Relaxed point defects in SiB3N4 (R-3m)

Each is one defect in a periodic cell, named by the atoms that it adds and removes. Nearby atoms may have rearranged, and its site needn't be the most stable one. Unless it was free, the lattice is the bulk crystal's, which may come from another functional.

One B vacancy (B35N48Si12, charge -2, atomic moments summing to 0.7 μB), loosely relaxed in r2SCAN+rVV10:
95
Lattice="5.1635 -8.9434 0 -2.5817 -7.4528 6.7688 -7.7452 -1.4906 -6.7688" pbc="T T T"
Si -5.137 -5.997 -5.642
Si -2.479 -10.23 -5.266
N -5.173 -8.958 -4.962
N -6.493 -6.763 -4.963
N -3.78 -6.779 -4.96
N -7.706 -4.476 -5.013
N -5.133 -4.422 -5.014
B -6.4 -3.711 -4.965
N -3.893 -11.207 -4.949
N -6.306 -2.273 -4.93
B -3.92 -8.194 -4.658
B -2.607 -5.962 -4.688
N -2.75 -8.912 -4.17
B -2.605 -8.911 -2.502
B -1.33 -6.694 -2.535
N -3.87 -8.107 -2.069
N -1.382 -8.136 -2.131
N -2.649 -5.982 -2.098
B -3.898 -6.679 -1.962
B 1.266 -6.672 -1.958
N -0.003 -5.902 -2.033
B -3.897 -11.177 -1.857
N -5.19 -10.493 -1.876
N -2.62 -10.45 -1.944
B -0.02 -4.421 -1.92
N -1.249 -3.631 -1.867
B -6.469 -11.151 -1.804
B -1.348 -11.182 -1.751
N -0.056 -10.503 -1.774
N -6.558 -8.133 -1.818
N 1.323 -8.121 -1.848
B -6.506 -6.688 -1.773
N -7.786 -6.015 -1.754
B -5.196 -13.373 -1.749
N -3.977 -12.619 -1.668
N -7.775 -10.397 -1.674
B -7.778 -8.895 -1.746
B 2.537 -8.895 -1.725
N -9.013 -8.139 -1.717
B -9.054 -6.697 -1.746
N -5.212 -5.934 -1.702
N -3.992 -3.662 -1.698
B -3.939 -2.216 -1.723
B -1.313 -2.191 -1.657
B -5.222 -4.436 -1.634
N -2.626 -1.456 -1.645
N -1.286 -12.622 -1.464
Si -5.125 -8.894 -1.287
Si -0.133 -8.853 -1.328
Si -2.579 -4.521 -1.28
Si -2.685 -13.46 -0.959
Si 0.003 -8.947 1.046
Si -5.1 -8.957 1.073
Si -2.532 -4.514 1.076
N -2.383 -16.503 1.502
Si -2.694 -13.638 1.458
N 1.387 -9.753 1.644
B -1.198 -15.761 1.72
N 0.042 -11.975 1.701
N 2.631 -11.857 1.673
B -1.27 -11.247 1.75
B 1.334 -11.203 1.696
N -6.432 -9.805 1.675
N -3.745 -9.784 1.687
N -1.314 -9.793 1.72
B -7.619 -8.96 1.686
B -2.528 -9.012 1.728
N -2.509 -7.493 1.714
N -3.883 -5.286 1.749
N -1.17 -14.281 1.819
B 0.032 -13.484 1.778
N -5.135 -11.963 1.771
N -2.549 -11.93 1.796
B -6.421 -11.211 1.755
B -3.814 -11.224 1.782
B 3.908 -11.164 1.761
B 2.603 -8.979 1.786
N -5.036 -7.432 1.797
N 0.027 -7.41 1.788
B -3.804 -6.739 1.782
B -1.235 -6.725 1.787
B 1.284 -6.721 1.819
N -1.187 -5.272 1.786
B 0.032 -4.491 1.811
N -3.978 -14.06 2.568
N -0.019 -13.459 4.876
B 1.243 -14.145 5.004
N -1.388 -11.081 4.994
N 1.327 -11.109 4.964
N 1.186 -15.581 5.142
N 2.548 -13.391 5.081
B -1.341 -9.639 5.127
N -2.619 -8.97 5.337
Si -0.032 -11.916 5.564
Si -2.598 -7.331 5.859

One N vacancy (B36N47Si12, charge +1), loosely relaxed in r2SCAN+rVV10:
95
Lattice="5.1635 -8.9434 0 -2.5817 -7.4528 6.7688 -7.7452 -1.4906 -6.7688" pbc="T T T"
Si -2.609 -10.445 -5.635
Si -4.992 -6.051 -5.521
N -5.213 -8.954 -4.962
N -2.656 -8.812 -5.016
N -7.74 -4.477 -5.002
B -6.444 -3.743 -4.957
N -6.407 -2.279 -4.984
N -3.948 -11.218 -4.946
B -3.949 -8.287 -4.934
N -6.467 -6.757 -4.941
N -5.142 -4.419 -4.948
N -3.923 -12.632 -1.862
B -3.868 -11.187 -1.854
N -3.794 -8.165 -1.857
B -5.144 -13.405 -1.848
N -1.206 -12.636 -1.827
B -6.426 -11.19 -1.803
B -1.26 -11.19 -1.842
N -5.147 -10.515 -1.821
N 0.019 -10.517 -1.831
N -2.564 -10.436 -1.793
B -7.729 -8.936 -1.812
B -2.565 -8.934 -1.846
B 2.597 -8.941 -1.835
N -6.508 -8.162 -1.823
N -1.343 -8.164 -1.829
N 1.375 -8.168 -1.795
B -9.007 -6.72 -1.837
B -6.451 -6.718 -1.843
B -3.843 -6.718 -1.841
B -1.285 -6.719 -1.815
B 1.319 -6.724 -1.793
N -7.729 -6.043 -1.825
N -5.146 -5.967 -1.798
N -2.565 -6.044 -1.829
B -5.145 -4.46 -1.842
N -3.92 -3.693 -1.83
N -1.196 -3.699 -1.781
B -1.257 -2.256 -1.802
B -3.864 -2.248 -1.834
N -2.561 -1.499 -1.768
N 0.018 -5.974 -1.721
B 0.028 -4.471 -1.724
Si -2.573 -13.413 -1.214
Si 0.009 -8.955 -1.18
Si -5.145 -8.943 -1.194
Si -2.571 -4.479 -1.173
Si -2.612 -13.386 1.13
Si -5.175 -8.916 1.152
Si -0.023 -8.949 1.169
Si -2.585 -4.474 1.173
N -2.648 -16.364 1.742
N -4.051 -14.164 1.728
B -3.935 -15.617 1.785
B -1.321 -15.622 1.811
N -1.272 -14.182 1.808
B -0.03 -13.417 1.821
B -5.168 -13.315 1.807
N -5.202 -11.876 1.79
N -0.025 -11.918 1.771
N -2.613 -11.838 1.821
N 2.573 -11.848 1.811
B -1.325 -11.162 1.832
B 1.287 -11.181 1.828
B 3.857 -11.184 1.829
B -6.503 -11.123 1.821
B -3.863 -11.133 1.848
N -6.553 -9.689 1.771
N -3.832 -9.702 1.832
N -1.382 -9.718 1.821
N 1.335 -9.734 1.821
B 2.56 -8.997 1.847
B -7.785 -8.937 1.793
B -2.6 -8.937 1.836
N -5.206 -7.353 1.799
N -2.607 -7.436 1.767
N -0.023 -7.377 1.805
B -3.917 -6.685 1.821
B -1.297 -6.692 1.82
B 1.237 -6.701 1.839
N -1.203 -5.25 1.799
N -3.964 -5.242 1.809
B 0.033 -4.482 1.815
N 1.24 -15.622 4.912
B 1.297 -14.177 4.922
N 0.018 -13.505 4.975
N 2.598 -13.42 4.985
N 1.378 -11.145 4.972
B -1.274 -9.711 5.038
N -2.557 -9.04 4.979
N 0.021 -8.949 5.045
N -1.207 -6.674 4.956
N -1.33 -11.154 5.156
Si -2.574 -7.456 5.561
Si 0.072 -11.962 5.657

One N vacancy (B36N47Si12, charge -1), loosely relaxed in r2SCAN+rVV10:
95
Lattice="5.1635 -8.9434 0 -2.5817 -7.4528 6.7688 -7.7452 -1.4906 -6.7688" pbc="T T T"
Si -2.658 -10.424 -5.612
Si -4.681 -6.245 -5.361
N -2.756 -8.789 -5.122
B -4.126 -8.21 -5.14
N -7.744 -4.485 -4.993
N -5.145 -4.425 -4.958
B -6.426 -3.754 -4.969
N -6.442 -2.266 -4.994
N -6.444 -6.763 -4.931
B -5.125 -13.421 -1.855
N -3.897 -12.65 -1.897
B -3.843 -11.206 -1.868
B 2.629 -8.956 -1.854
B -5.115 -4.479 -1.86
N -6.349 -12.661 -1.781
N -1.176 -12.652 -1.837
B -6.399 -11.221 -1.78
B -1.228 -11.208 -1.849
N -5.12 -10.535 -1.816
N -2.534 -10.455 -1.795
N 0.051 -10.533 -1.821
B -7.705 -8.957 -1.78
B -2.535 -8.95 -1.835
N -8.928 -8.185 -1.771
N -6.483 -8.181 -1.807
N -3.76 -8.183 -1.813
N -1.311 -8.18 -1.81
N 1.407 -8.186 -1.809
B -8.982 -6.739 -1.815
B -6.426 -6.736 -1.835
B -3.811 -6.738 -1.826
B -1.251 -6.734 -1.789
B 1.361 -6.734 -1.779
N -7.703 -6.06 -1.794
N -2.533 -6.064 -1.784
N -5.116 -5.985 -1.791
N -3.888 -3.71 -1.839
B -3.832 -2.266 -1.841
B -1.215 -2.28 -1.791
N -2.526 -1.52 -1.773
N -7.693 -10.461 -1.682
N 0.054 -5.993 -1.681
N -1.154 -3.722 -1.744
B 0.08 -4.489 -1.648
Si -2.552 -13.413 -1.207
Si -5.122 -8.966 -1.177
Si 0.049 -8.968 -1.17
Si -2.546 -4.491 -1.159
Si -2.681 -13.344 1.141
Si -5.21 -8.9 1.169
Si -0.018 -8.942 1.183
Si -2.592 -4.473 1.186
N -4.134 -14.079 1.637
B -5.316 -13.171 1.641
N -2.728 -16.308 1.686
B -4.075 -15.536 1.673
N -5.174 -11.728 1.737
B -1.397 -15.59 1.769
N -1.324 -14.149 1.794
B -0.077 -13.405 1.806
N -0.061 -11.914 1.767
N 2.552 -11.863 1.839
N -2.636 -11.783 1.805
B 3.854 -11.201 1.844
B -6.536 -11.083 1.79
B -3.884 -11.052 1.844
B -1.352 -11.133 1.817
N 3.763 -9.755 1.823
N -1.404 -9.687 1.793
N -6.61 -9.63 1.762
B -7.847 -8.885 1.763
B -2.614 -8.884 1.833
N 2.45 -7.57 1.751
N -2.64 -7.395 1.75
N -0.067 -7.37 1.793
N -5.261 -7.314 1.755
B -3.964 -6.66 1.794
B -1.32 -6.671 1.807
B 1.221 -6.709 1.816
N -4.002 -5.222 1.785
N -1.205 -5.239 1.795
B 0.075 -4.496 1.815
B 1.257 -11.205 1.855
N 1.289 -9.777 1.87
N -3.841 -9.62 1.875
B 2.512 -9.031 1.853
N 1.271 -15.642 4.874
B 1.32 -14.192 4.914
N 0.049 -13.511 4.984
N 2.625 -13.439 4.974
N -2.516 -9.068 4.984
B -1.235 -9.747 5.108
N -1.282 -11.183 5.289
Si -2.565 -7.482 5.584
Si 0.145 -12.007 5.807

One N vacancy (B36N47Si12, charge -3), loosely relaxed in r2SCAN+rVV10:
95
Lattice="5.1635 -8.9434 0 -2.5817 -7.4528 6.7688 -7.7452 -1.4906 -6.7688" pbc="T T T"
Si -2.634 -10.426 -5.593
Si -4.628 -6.287 -5.421
B -4.091 -8.185 -5.193
N -2.721 -8.801 -5.113
N -7.724 -4.498 -4.983
B -6.396 -3.77 -4.953
N -6.42 -2.278 -4.976
N -6.426 -6.781 -4.904
N -5.125 -4.439 -4.924
B -3.831 -6.724 -1.869
B -5.157 -13.406 -1.778
N -6.382 -12.649 -1.766
N -3.919 -12.64 -1.836
N -1.194 -12.639 -1.802
B -6.425 -11.216 -1.795
B -3.864 -11.197 -1.832
B -1.249 -11.194 -1.815
N -5.14 -10.526 -1.814
N 0.03 -10.516 -1.797
N -2.554 -10.443 -1.762
B -7.722 -8.941 -1.806
B -2.554 -8.935 -1.815
B 2.613 -8.928 -1.839
N -8.943 -8.173 -1.777
N -6.493 -8.171 -1.812
N -3.775 -8.172 -1.784
N -1.326 -8.167 -1.794
N 1.386 -8.163 -1.849
B -9.003 -6.718 -1.77
B -6.44 -6.72 -1.837
B -1.272 -6.718 -1.822
B 1.347 -6.703 -1.806
N -7.711 -6.046 -1.789
N -5.132 -5.968 -1.771
N -2.552 -6.05 -1.808
N 0.027 -5.968 -1.752
B -5.135 -4.468 -1.83
B 0.049 -4.461 -1.779
N -3.909 -3.692 -1.801
N -1.19 -3.695 -1.8
B -1.245 -2.253 -1.826
B -3.854 -2.248 -1.822
N -2.555 -1.495 -1.773
Si -2.567 -13.413 -1.166
Si -5.141 -8.96 -1.171
Si 0.046 -8.938 -1.168
Si -2.548 -4.485 -1.17
Si -2.682 -13.377 1.166
Si -5.195 -8.926 1.175
Si 0.013 -8.939 1.177
Si -2.564 -4.482 1.169
B -5.33 -13.228 1.62
N -2.677 -16.344 1.695
B -4.04 -15.561 1.66
N -4.113 -14.111 1.684
N -0.045 -11.933 1.746
N 2.468 -7.581 1.738
B -1.369 -15.622 1.773
N -1.301 -14.173 1.793
B -0.06 -13.424 1.794
N 2.568 -11.875 1.828
N -5.152 -11.753 1.774
N -2.619 -11.804 1.808
B -1.339 -11.154 1.795
B 1.27 -11.218 1.842
B 3.873 -11.212 1.842
B -6.507 -11.114 1.826
N 3.779 -9.767 1.823
N -6.58 -9.656 1.802
N -1.383 -9.703 1.757
B 2.524 -9.026 1.844
B -7.814 -8.907 1.784
B -2.596 -8.903 1.821
N -2.615 -7.41 1.755
N -0.051 -7.387 1.836
N -5.228 -7.337 1.763
B -3.938 -6.677 1.788
B -1.3 -6.686 1.826
B 1.247 -6.727 1.828
N -3.98 -5.236 1.762
N -1.19 -5.25 1.796
B 0.101 -4.516 1.828
B -3.882 -11.079 1.857
N 1.306 -9.793 1.859
N -3.819 -9.635 1.871
N 1.252 -15.619 4.949
N -2.55 -9.036 4.932
B 1.296 -14.159 5.015
N 0.026 -13.482 4.991
N 2.616 -13.423 5.027
B -1.267 -9.725 4.982
N 0.027 -8.953 5.024
N -1.311 -11.16 5.066
Si -2.567 -7.476 5.606
Si 0.056 -11.958 5.828

One N vacancy (B36N47Si12, charge -2, atomic moments summing to 0.4 μB), loosely relaxed in r2SCAN+rVV10:
95
Lattice="5.1635 -8.9434 0 -2.5817 -7.4528 6.7688 -7.7452 -1.4906 -6.7688" pbc="T T T"
Si -2.649 -10.417 -5.597
Si -4.653 -6.265 -5.416
B -4.112 -8.186 -5.172
N -2.743 -8.791 -5.108
N -7.739 -4.488 -4.99
B -6.414 -3.759 -4.963
N -6.435 -2.27 -4.989
N -6.436 -6.767 -4.921
N -5.139 -4.431 -4.944
N -3.904 -12.648 -1.876
B -3.85 -11.205 -1.856
B -5.137 -13.416 -1.823
N -6.361 -12.659 -1.775
N -1.181 -12.648 -1.817
B -6.407 -11.224 -1.789
B -1.235 -11.204 -1.833
N -5.126 -10.534 -1.817
N -2.54 -10.453 -1.781
N 0.045 -10.528 -1.809
B -7.71 -8.952 -1.792
B -2.541 -8.946 -1.827
B 2.625 -8.945 -1.848
N -8.932 -8.182 -1.772
N -6.486 -8.178 -1.811
N -3.764 -8.181 -1.8
N -1.315 -8.177 -1.8
N 1.402 -8.176 -1.824
B -8.989 -6.732 -1.798
B -6.43 -6.731 -1.833
B -3.817 -6.734 -1.846
B -1.257 -6.73 -1.8
B 1.36 -6.721 -1.792
N -7.705 -6.056 -1.787
N -2.538 -6.061 -1.786
N -5.121 -5.98 -1.778
B -5.122 -4.477 -1.845
N -3.896 -3.704 -1.822
N -1.168 -3.711 -1.764
B -3.838 -2.261 -1.832
B -1.225 -2.27 -1.805
N -2.536 -1.51 -1.771
N -7.7 -10.455 -1.711
N 0.046 -5.985 -1.71
B 0.069 -4.478 -1.708
Si -2.558 -13.414 -1.189
Si -5.128 -8.967 -1.178
Si 0.05 -8.956 -1.172
Si -2.546 -4.49 -1.164
Si -2.689 -13.36 1.164
Si -5.207 -8.913 1.174
Si -0.005 -8.939 1.191
Si -2.582 -4.474 1.187
B -5.332 -13.204 1.625
N -2.704 -16.324 1.687
B -4.062 -15.547 1.678
N -4.127 -14.096 1.668
N 2.455 -7.573 1.744
B -1.387 -15.605 1.768
N -1.315 -14.159 1.792
B -0.072 -13.411 1.801
N -0.057 -11.921 1.76
N 2.556 -11.865 1.839
N -2.633 -11.789 1.806
N -5.168 -11.739 1.75
B 3.86 -11.201 1.843
B -6.525 -11.098 1.804
B -3.891 -11.064 1.849
B -1.35 -11.141 1.809
N 3.766 -9.756 1.819
N -1.399 -9.693 1.777
N -6.601 -9.642 1.779
B -7.834 -8.893 1.769
B -2.61 -8.89 1.827
N -2.631 -7.398 1.752
N -0.062 -7.372 1.811
N -5.247 -7.323 1.753
B -3.955 -6.666 1.79
B -1.313 -6.674 1.816
B 1.233 -6.713 1.821
N -3.995 -5.226 1.777
N -1.2 -5.241 1.8
B 0.087 -4.502 1.821
B 1.259 -11.209 1.856
N 1.294 -9.783 1.875
N -3.833 -9.625 1.874
B 2.514 -9.023 1.851
N 1.266 -15.633 4.9
B 1.312 -14.179 4.951
N 0.043 -13.498 4.986
N 2.624 -13.434 4.996
B -1.248 -9.738 5.047
N -2.53 -9.053 4.962
N -1.294 -11.173 5.173
Si -2.566 -7.479 5.595
Si 0.105 -11.984 5.819

One interstitial Si atom (B36N48Si13, charge +2), loosely relaxed in r2SCAN+rVV10:
97
Lattice="5.1635 -8.9434 0 -2.5817 -7.4528 6.7688 -7.7452 -1.4906 -6.7688" pbc="T T T"
Si -5.174 -6.016 -5.684
Si -2.58 -10.457 -5.503
N -5.138 -4.41 -5.098
N -5.163 -8.983 -4.963
N -6.512 -6.775 -4.979
N -3.805 -6.782 -5.036
N -7.731 -4.501 -4.965
B -6.429 -3.758 -4.972
N -3.934 -11.257 -4.883
N -2.577 -8.892 -4.866
B -3.865 -8.224 -4.926
N -6.342 -2.308 -4.948
N -5.161 -10.534 -2.051
N -6.55 -8.133 -2.081
N -3.761 -8.123 -2.119
B -3.864 -11.194 -1.95
B -2.545 -8.919 -1.955
B -6.471 -6.682 -1.98
B -3.838 -6.674 -1.96
B -5.164 -13.401 -1.852
B -6.458 -11.196 -1.942
B -7.769 -8.926 -1.932
N -7.748 -6.031 -1.891
N -5.154 -5.948 -1.862
N -3.938 -12.625 -1.841
N -1.208 -12.616 -1.843
B -1.261 -11.172 -1.789
N -2.572 -10.42 -1.848
N -1.341 -8.147 -1.798
B -9.031 -6.708 -1.847
B -1.289 -6.697 -1.812
B 1.305 -6.718 -1.763
N -2.57 -6.013 -1.813
B -5.146 -4.438 -1.782
Si -5.148 -8.918 -1.676
N 0.004 -5.952 -1.731
B -0.008 -4.443 -1.74
N 0.014 -10.509 -1.6
N 1.368 -8.156 -1.592
N -3.936 -3.67 -1.563
N -1.221 -3.669 -1.555
B 1.284 -11.176 -1.407
B 2.584 -8.917 -1.419
B -1.275 -2.233 -1.411
Si -2.572 -13.417 -1.244
N -2.577 -1.472 -1.126
Si -0.035 -8.913 -1.037
Si -2.578 -4.519 -1.01
Si -5.139 -8.925 0.606
Si -2.579 -13.465 1.086
Si -0.009 -8.962 1.285
Si -2.576 -4.527 1.302
N -5.163 -11.962 1.604
B -6.451 -11.228 1.614
N -6.435 -9.717 1.569
N -3.892 -9.72 1.635
N -2.581 -16.437 1.713
N -1.224 -14.27 1.74
N -3.935 -14.232 1.748
B -5.166 -13.484 1.723
N -2.605 -11.872 1.701
B -3.877 -11.233 1.653
B -7.744 -8.975 1.712
N -5.168 -7.525 1.742
B -3.898 -15.668 1.819
B -1.306 -15.694 1.754
B -0.013 -13.479 1.848
N -0.017 -11.977 1.809
B -1.316 -11.219 1.818
N -1.401 -9.768 1.848
B -2.583 -8.976 1.78
N -2.584 -7.493 1.802
B -3.869 -6.755 1.833
N 2.578 -11.891 1.907
B 1.298 -11.216 1.893
B 3.863 -11.211 1.891
N 1.349 -9.773 1.882
B 2.579 -9.001 1.882
N 0.002 -7.405 1.936
B -1.26 -6.725 1.926
B 1.287 -6.729 1.868
N -3.961 -5.334 1.884
N -1.214 -5.291 1.945
B 0.014 -4.516 1.872
Si -5.204 -9.097 2.955
N 0 -13.504 4.897
N -1.369 -11.128 4.93
N 1.356 -11.138 4.927
N -0.002 -8.934 4.933
B 1.279 -14.173 4.987
N 2.581 -13.412 4.998
B -1.314 -9.686 4.975
N -1.232 -6.665 4.984
N -2.59 -9.018 5.148
N 1.217 -15.61 5.16
Si -0.009 -11.936 5.527
Si -2.548 -7.429 5.728

One interstitial Si atom (B36N48Si13, charge +4), loosely relaxed in r2SCAN+rVV10:
97
Lattice="5.1635 -8.9434 0 -2.5817 -7.4528 6.7688 -7.7452 -1.4906 -6.7688" pbc="T T T"
Si -2.618 -10.503 -5.622
Si -5.216 -5.965 -5.561
N -2.594 -8.878 -5.145
B -3.874 -8.211 -5.07
N -3.803 -6.755 -5.076
N -3.964 -11.226 -4.884
N -6.538 -6.775 -4.878
N -5.17 -4.421 -4.861
N -6.407 -2.296 -4.943
B -6.412 -3.709 -4.754
N -7.761 -4.493 -4.402
Si -2.585 -13.44 -2.516
N 0 -6.02 -2.304
N -3.963 -12.635 -2.022
N -1.213 -12.636 -2.018
B 2.575 -8.928 -1.952
B -1.368 -6.765 -1.961
B 1.356 -6.755 -1.952
N -7.734 -6.078 -1.981
N -1.217 -3.65 -2.027
N -2.605 -1.469 -2.05
B -1.285 -11.193 -1.869
N -1.371 -8.177 -1.884
N 1.349 -8.166 -1.853
B -5.157 -4.467 -1.853
B -3.895 -2.236 -1.924
B -5.175 -13.414 -1.848
B -6.412 -11.191 -1.756
B -3.881 -11.196 -1.829
N -0.009 -10.529 -1.812
N -2.586 -10.449 -1.792
B -2.601 -8.951 -1.816
B -9.028 -6.722 -1.827
B -3.877 -6.72 -1.774
N -2.578 -6.032 -1.839
N -3.937 -3.681 -1.819
N -6.393 -12.634 -1.729
N -5.15 -10.527 -1.671
B -7.717 -8.9 -1.682
N -8.958 -8.162 -1.718
N -3.806 -8.161 -1.712
B -6.449 -6.719 -1.719
N -5.159 -5.96 -1.742
N -6.509 -8.148 -1.469
Si -0.017 -8.954 -1.228
Si -2.565 -4.451 -1.226
Si -5.098 -8.979 -0.992
Si -0.178 -2.936 -0.673
Si -0.038 -8.967 1.117
Si -2.553 -4.452 1.16
Si -5.117 -9 1.361
N -3.963 -5.264 1.633
N 2.562 -7.469 1.697
N -2.595 -16.418 1.79
B -3.901 -15.688 1.785
B -1.296 -15.685 1.841
B -0.008 -13.445 1.815
N -0.04 -11.941 1.842
B 1.272 -11.178 1.842
N -1.423 -9.773 1.775
N 1.321 -9.744 1.776
B -7.759 -8.967 1.847
B 2.546 -8.965 1.8
N -2.609 -7.483 1.82
N -5.174 -7.38 1.824
N -0.029 -7.404 1.78
B -3.905 -6.7 1.788
B -1.296 -6.729 1.834
B 1.26 -6.739 1.805
B -5.179 -13.456 1.873
N 2.55 -11.866 1.884
B -6.483 -11.182 1.93
N -6.535 -9.749 1.899
N -1.251 -5.277 1.87
N -3.966 -14.235 1.994
N -1.22 -14.228 1.97
N -5.148 -11.93 1.955
B -1.286 -11.186 1.997
B 3.787 -11.156 2.023
B -2.584 -8.948 1.995
B -0.019 -4.567 2.028
B -3.924 -11.202 2.221
N -3.852 -9.709 2.423
N -2.576 -11.838 2.547
Si -2.586 -13.562 2.598
B -2.564 -11.869 4.235
B -3.961 -9.613 4.18
B -1.189 -9.615 4.669
N -2.572 -9.027 4.768
N 1.222 -15.609 4.859
B 1.291 -14.16 4.9
N -0.01 -13.475 4.916
N -1.384 -11.095 4.882
N 2.581 -13.419 4.956
N 0.032 -8.922 4.972
Si -0.023 -11.93 5.627
Si -2.62 -7.458 5.557

One interstitial Si atom (B36N48Si13, charge -2), loosely relaxed in r2SCAN+rVV10:
97
Lattice="5.1635 -8.9434 0 -2.5817 -7.4528 6.7688 -7.7452 -1.4906 -6.7688" pbc="T T T"
Si -5.133 -5.95 -5.546
N -5.083 -4.36 -4.963
N -3.735 -6.691 -4.934
Si -2.644 -10.464 -4.832
N -6.448 -6.702 -4.8
B -6.357 -3.705 -4.75
N -5.096 -8.852 -4.709
B -3.805 -8.123 -4.712
N -7.634 -4.458 -4.741
N -2.51 -8.792 -4.564
N -6.291 -2.251 -4.6
N -3.904 -11.207 -3.887
B -3.941 -11.224 -2.291
N -2.627 -1.522 -2.193
N 1.321 -8.177 -1.963
N -1.262 -3.72 -1.994
B -3.912 -2.262 -1.968
B -5.206 -13.433 -1.851
B -6.492 -11.21 -1.867
N -5.24 -10.542 -1.856
B 1.27 -6.732 -1.863
B -0.033 -4.48 -1.872
N -3.969 -3.713 -1.851
N -3.999 -12.682 -1.828
N -1.255 -12.645 -1.772
B -1.309 -11.185 -1.795
N -0.007 -10.524 -1.78
N -2.587 -10.441 -1.787
B -7.816 -8.966 -1.784
B -2.588 -8.962 -1.755
N -3.823 -8.177 -1.78
B -9.091 -6.756 -1.764
B -5.202 -4.479 -1.781
N -6.589 -8.187 -1.744
B -6.523 -6.744 -1.731
B -3.893 -6.735 -1.733
B -1.335 -6.736 -1.71
N -7.805 -6.081 -1.699
N -2.614 -6.053 -1.688
N -5.207 -5.987 -1.689
N -0.031 -5.98 -1.739
N -1.37 -8.171 -1.636
Si -2.651 -13.404 -1.168
Si -5.194 -9.008 -1.218
Si -2.579 -4.426 -1.186
Si 0.057 -8.958 -1.14
Si 3.869 -9.668 0.292
Si -5.126 -8.922 1.08
Si -2.541 -13.385 1.157
Si 0.149 -8.916 1.219
Si -2.49 -4.356 1.182
N -5.092 -11.882 1.715
B -3.791 -11.128 1.734
N -3.734 -9.687 1.677
N -1.285 -9.692 1.704
B -2.507 -8.915 1.709
N -2.51 -7.409 1.65
N -5.103 -7.335 1.678
B -3.816 -6.657 1.702
N -3.878 -5.21 1.681
B -1.22 -15.611 1.785
N -1.166 -14.163 1.775
B -5.098 -13.382 1.826
B 0.062 -13.388 1.759
N 0.059 -11.891 1.767
N -2.517 -11.807 1.774
B -6.397 -11.136 1.785
B -1.234 -11.135 1.767
N -6.466 -9.691 1.774
N 0.071 -7.336 1.838
B -1.205 -6.655 1.774
N -1.156 -5.209 1.801
N -2.523 -16.361 1.852
N -3.877 -14.159 1.852
B 1.375 -11.133 1.941
B 3.966 -11.048 1.924
B -7.684 -8.924 1.94
B 2.738 -8.928 1.95
B -3.823 -15.603 1.984
N 2.642 -11.809 1.959
N 1.421 -9.696 1.991
B 1.359 -6.661 1.989
B 0.072 -4.433 1.965
N 1.171 -15.596 4.419
N -2.596 -9.077 4.432
B -0.052 -16.39 4.575
B -3.894 -9.742 4.562
B 1.232 -14.187 4.767
B -1.344 -9.728 4.769
N 1.297 -11.178 4.92
N -0.039 -13.518 4.968
N 2.523 -13.459 4.974
N -1.401 -11.163 4.973
N -0.068 -8.973 4.963
N -1.308 -6.717 5.021
Si -2.778 -7.564 5.204
Si -0.031 -11.944 5.623

One interstitial Si atom (B36N48Si13, charge -4), loosely relaxed in r2SCAN+rVV10:
97
Lattice="5.1635 -8.9434 0 -2.5817 -7.4528 6.7688 -7.7452 -1.4906 -6.7688" pbc="T T T"
Si -2.598 -10.463 -5.801
Si -5.135 -6.099 -5.756
N -6.333 -2.358 -5.828
N -5.113 -4.487 -5.384
B -6.481 -3.76 -5.146
N -5.155 -9.046 -4.984
N -3.795 -6.864 -5.029
N -2.569 -9.002 -4.902
B -3.84 -8.306 -4.93
B -5.224 -1.744 -4.87
Si -5.999 -2.986 -3.386
B 2.597 -8.826 -1.855
N -3.799 -8.043 -1.893
B -8.991 -6.608 -1.899
B -6.429 -6.599 -1.855
B -3.876 -6.592 -1.91
B 1.311 -6.629 -1.898
N -7.722 -5.921 -1.853
N -2.569 -5.937 -1.901
B -5.23 -4.223 -1.889
B -5.123 -13.294 -1.824
B -6.439 -11.089 -1.848
N -5.169 -10.42 -1.791
B -7.733 -8.837 -1.846
N -6.514 -8.062 -1.802
B -1.299 -6.626 -1.822
N -5.154 -5.86 -1.845
N 0.018 -5.864 -1.784
B 0.018 -4.352 -1.818
N -1.199 -3.586 -1.778
B -1.254 -2.137 -1.806
N -3.911 -12.529 -1.66
B -2.594 -8.831 -1.685
N -1.351 -8.06 -1.664
N 1.373 -8.056 -1.718
N -2.526 -1.357 -1.675
B -1.313 -11.151 -1.623
B -3.875 -11.07 -1.649
N -3.887 -3.541 -1.571
B 1.317 -11.064 -1.541
N -2.642 -10.284 -1.47
N 0.054 -10.42 -1.395
Si -5.124 -8.828 -1.192
Si -2.551 -4.413 -1.152
Si -2.591 -13.391 -0.965
Si 0.021 -8.816 -0.995
N -1.168 -12.551 -0.933
Si -5.138 -8.997 1.119
Si -2.557 -4.571 1.141
Si -2.636 -13.555 1.307
Si 0.018 -8.965 1.301
B -6.43 -11.293 1.525
N -6.471 -9.87 1.538
N -0.065 -3.133 1.47
B 3.86 -11.29 1.646
N -5.115 -12.062 1.669
N 3.824 -9.835 1.65
N 1.229 -5.351 1.682
B -0.015 -4.578 1.684
B -0.01 -13.521 1.828
N 2.566 -11.942 1.784
B -3.849 -11.276 1.8
N -3.794 -9.825 1.766
N -1.346 -9.822 1.835
B -2.577 -9.062 1.829
B 2.61 -9.07 1.797
N -2.576 -7.551 1.814
B -3.891 -6.793 1.846
N -1.233 -5.366 1.847
N -3.941 -5.349 1.756
N -2.575 -16.498 1.884
B -1.3 -15.761 1.909
N -1.225 -14.3 1.896
B -5.152 -13.546 1.858
N 0.006 -12.016 1.858
N -2.572 -11.947 1.893
B -1.291 -11.278 1.853
B 1.295 -11.272 1.852
N 1.371 -9.82 1.859
N -5.16 -7.478 1.887
B -1.276 -6.79 1.943
B 1.291 -6.775 1.882
B -3.864 -15.779 1.969
N -3.949 -14.32 2.076
N 0.015 -7.449 2.057
N 1.233 -15.511 4.699
B 1.292 -14.073 4.726
N 0.007 -13.41 4.696
N 2.597 -13.318 4.898
N 1.382 -11.053 4.91
B -1.278 -9.591 4.923
N -2.558 -8.919 4.879
N 0.018 -8.852 4.907
N -1.213 -6.563 4.882
N -1.335 -11.043 4.958
Si 0.031 -11.906 5.478
Si -2.616 -7.323 5.485
